Relaxed structures: Fm-3m NbN(100) on P21/c Co2Al9(001)

4 cells of NbN(100) on 1 of Co2Al9(001), with [01-1] along [100]; the film is strained by −0.2% and −1.6% in the plane and +0.6% along its normal. The learned potential PET-MAD placed the film on the substrate, for up to three pairs of terminations. DFT then relaxed up to 6 Å on each side of the interface, with the rest of the substrate held and the rest of the film rigid, and the same atoms of each slab alone.

The interface (27 Al, 6 Co, 24 N and 24 Nb atoms), relaxed in r2SCAN+rVV10:
81
Lattice="6.127 0 0 0 6.2156 0 0 0 38.4" pbc="T T F"
Al 6.042 0.466 7.106
Al 2.478 1.768 7.214
Al 4.757 3.06 7.186
Al 1.151 4.339 7.281
Al 3.618 5.468 7.662
Co 0.536 2.356 8.501
Al 4.535 1.359 9.24
Al 1.474 0.222 9.275
Al 2.643 3.346 9.439
Al 5.651 4.42 9.457
Co 3.576 5.493 10.086
Al 0.484 2.414 11.035
Al 2.947 1.211 11.441
Al 5.352 6.21 11.449
Al 1.625 4.986 11.495
Al 4.079 3.813 11.79
Co 0.981 0.73 12.831
Al 5 1.772 13.536
Al 2.009 2.832 13.5
Al 3.051 5.91 13.559
Al 0.067 4.834 13.683
Co 4.081 3.856 14.375
Al 1.042 0.706 15.187
Al 4.624 5.965 15.612
Al 5.934 3.2 15.78
Al 2.198 4.453 15.758
Al 3.349 2.104 15.978
Co 1.196 1.716 17.249
Co 4.207 4.382 17.208
Al 2.676 6.158 17.924
Al 5.963 6.004 17.965
Al 2.554 3.228 18.305
Al 5.857 3.176 18.331
N 2.777 0.117 19.953
N 5.748 6.102 19.985
Nb 1.123 1.433 20.196
N 2.718 3.029 20.248
Nb 4.143 4.718 20.237
N 5.813 3.174 20.273
Nb 1.278 4.769 20.344
Nb 4.378 1.51 20.371
Nb 5.814 0.076 22.272
Nb 2.738 6.14 22.262
N 1.296 1.577 22.428
Nb 5.771 3.011 22.424
Nb 2.772 3.197 22.404
N 4.374 4.682 22.434
N 4.168 1.518 22.468
N 1.129 4.635 22.5
N 5.671 0.016 24.531
N 2.863 6.203 24.526
N 2.586 3.117 24.613
N 5.954 3.103 24.62
Nb 4.277 4.497 24.627
Nb 1.215 1.405 24.665
Nb 4.262 1.688 24.671
Nb 1.197 4.843 24.706
N 1.204 1.536 26.811
N 4.267 1.536 26.811
Nb 2.735 3.09 26.811
Nb 5.799 3.09 26.811
N 1.204 4.644 26.811
N 4.267 4.644 26.811
Nb 2.735 6.197 26.811
Nb 5.799 6.197 26.811
N 2.736 3.091 28.98
N 5.799 3.091 28.98
N 2.736 6.198 28.98
N 5.799 6.198 28.98
Nb 1.204 1.537 29.181
Nb 4.267 1.537 29.181
Nb 1.204 4.645 29.181
Nb 4.267 4.645 29.181
Nb 2.743 3.088 31.106
Nb 5.806 3.088 31.106
Nb 2.743 6.195 31.106
Nb 5.806 6.195 31.106
N 1.212 1.535 31.388
N 4.276 1.535 31.388
N 1.212 4.643 31.388
N 4.276 4.643 31.388

The strained slab of Fm-3m NbN(100) alone (24 N and 24 Nb atoms), relaxed in r2SCAN+rVV10:
48
Lattice="6.127 0 0 0 6.2156 0 0 0 25.6" pbc="T T F"
N 2.84 0.106 7.153
N 5.935 0.106 7.152
N 2.871 3.213 7.152
N 5.904 3.214 7.153
Nb 4.386 1.63 7.476
Nb 1.326 1.688 7.475
Nb 1.323 4.738 7.476
Nb 4.389 4.796 7.475
Nb 2.982 0.109 9.477
Nb 5.792 0.108 9.477
N 1.323 1.521 9.54
N 4.388 1.803 9.54
Nb 2.729 3.216 9.477
Nb 6.046 3.217 9.477
N 4.386 4.629 9.54
N 1.325 4.911 9.54
N 2.718 0.108 11.677
N 6.051 0.104 11.676
N 2.987 3.212 11.676
N 5.782 3.215 11.677
Nb 4.386 1.516 11.753
Nb 1.32 1.803 11.752
Nb 1.322 4.623 11.753
Nb 4.384 4.911 11.752
Nb 2.854 0.113 13.898
Nb 5.917 0.113 13.898
N 1.322 1.667 13.898
N 4.386 1.667 13.898
Nb 2.854 3.221 13.898
Nb 5.917 3.221 13.898
N 1.322 4.775 13.898
N 4.386 4.775 13.898
N 2.854 0.114 16.067
N 5.918 0.114 16.067
N 2.854 3.222 16.067
N 5.918 3.222 16.067
Nb 1.322 1.668 16.268
Nb 4.386 1.668 16.268
Nb 1.322 4.776 16.268
Nb 4.386 4.776 16.268
Nb 2.861 0.111 18.194
Nb 5.925 0.111 18.194
Nb 2.861 3.219 18.194
Nb 5.925 3.219 18.194
N 1.331 1.666 18.475
N 4.394 1.666 18.475
N 1.331 4.774 18.475
N 4.394 4.774 18.475

The interface (27 Al, 6 Co, 24 N and 24 Nb atoms), relaxed in r2SCAN+rVV10:
81
Lattice="6.127 0 0 0 6.2156 0 0 0 38.4" pbc="T T F"
Co 0.541 2.336 6.878
Al 4.911 0.927 7.015
Al 1.907 0.555 7.07
Al 2.31 3.698 7.302
Al 5.255 4.049 7.31
Co 3.601 5.516 8.087
Al 0.497 2.427 9.161
Al 2.998 1.248 9.502
Al 5.331 6.162 9.536
Al 1.662 5.065 9.578
Al 4.024 3.788 9.865
Co 0.986 0.729 10.896
Al 5.015 1.821 11.411
Al 1.908 2.89 11.45
Al 6.107 4.902 11.772
Al 3.09 5.996 11.763
Co 4.002 3.838 12.306
Al 0.876 0.697 13.345
Al 3.349 1.893 13.658
Al 5.743 3.118 13.712
Al 2.029 4.295 13.717
Al 4.47 5.509 14.142
Co 1.375 2.365 15.017
Al 2.32 0.229 15.688
Al 5.463 1.292 15.729
Al 3.496 3.352 15.931
Al 0.399 4.487 15.968
Co 4.423 5.466 16.793
Al 1.35 2.339 17.383
Al 3.747 1.341 17.794
Al 2.337 4.947 17.882
Al 0.024 0.139 18.236
Al 5.224 3.573 18.205
N 5.696 3.705 20.145
N 5.752 0.417 20.177
Nb 1.06 2.086 20.433
Nb 4.066 5.213 20.444
N 2.631 0.596 20.492
Nb 4.239 2.054 20.475
N 2.683 3.519 20.457
Nb 1.278 5.141 20.483
Nb 5.743 0.585 22.408
Nb 5.728 3.507 22.393
Nb 2.665 0.408 22.645
Nb 2.675 3.676 22.615
N 4.297 5.151 22.581
N 1.216 2.049 22.662
N 4.127 2.037 22.699
N 1.034 5.149 22.66
N 5.72 0.378 24.718
N 5.721 3.731 24.709
N 2.656 0.65 24.843
N 2.653 3.46 24.824
Nb 1.262 5.165 24.807
Nb 4.059 5.16 24.786
Nb 0.956 2.059 24.865
Nb 4.358 2.059 24.87
Nb 2.664 0.496 26.995
Nb 5.727 0.496 26.995
N 1.132 2.05 26.995
N 4.195 2.05 26.995
Nb 2.664 3.604 26.995
Nb 5.727 3.604 26.995
N 1.132 5.158 26.995
N 4.195 5.158 26.995
N 2.664 0.497 29.164
N 5.728 0.497 29.164
N 2.664 3.605 29.164
N 5.728 3.605 29.164
Nb 1.132 2.051 29.365
Nb 4.196 2.051 29.365
Nb 1.132 5.159 29.365
Nb 4.196 5.159 29.365
Nb 2.671 0.494 31.291
Nb 5.734 0.494 31.291
Nb 2.671 3.602 31.291
Nb 5.734 3.602 31.291
N 1.14 2.049 31.573
N 4.204 2.049 31.573
N 1.14 5.157 31.573
N 4.204 5.157 31.573
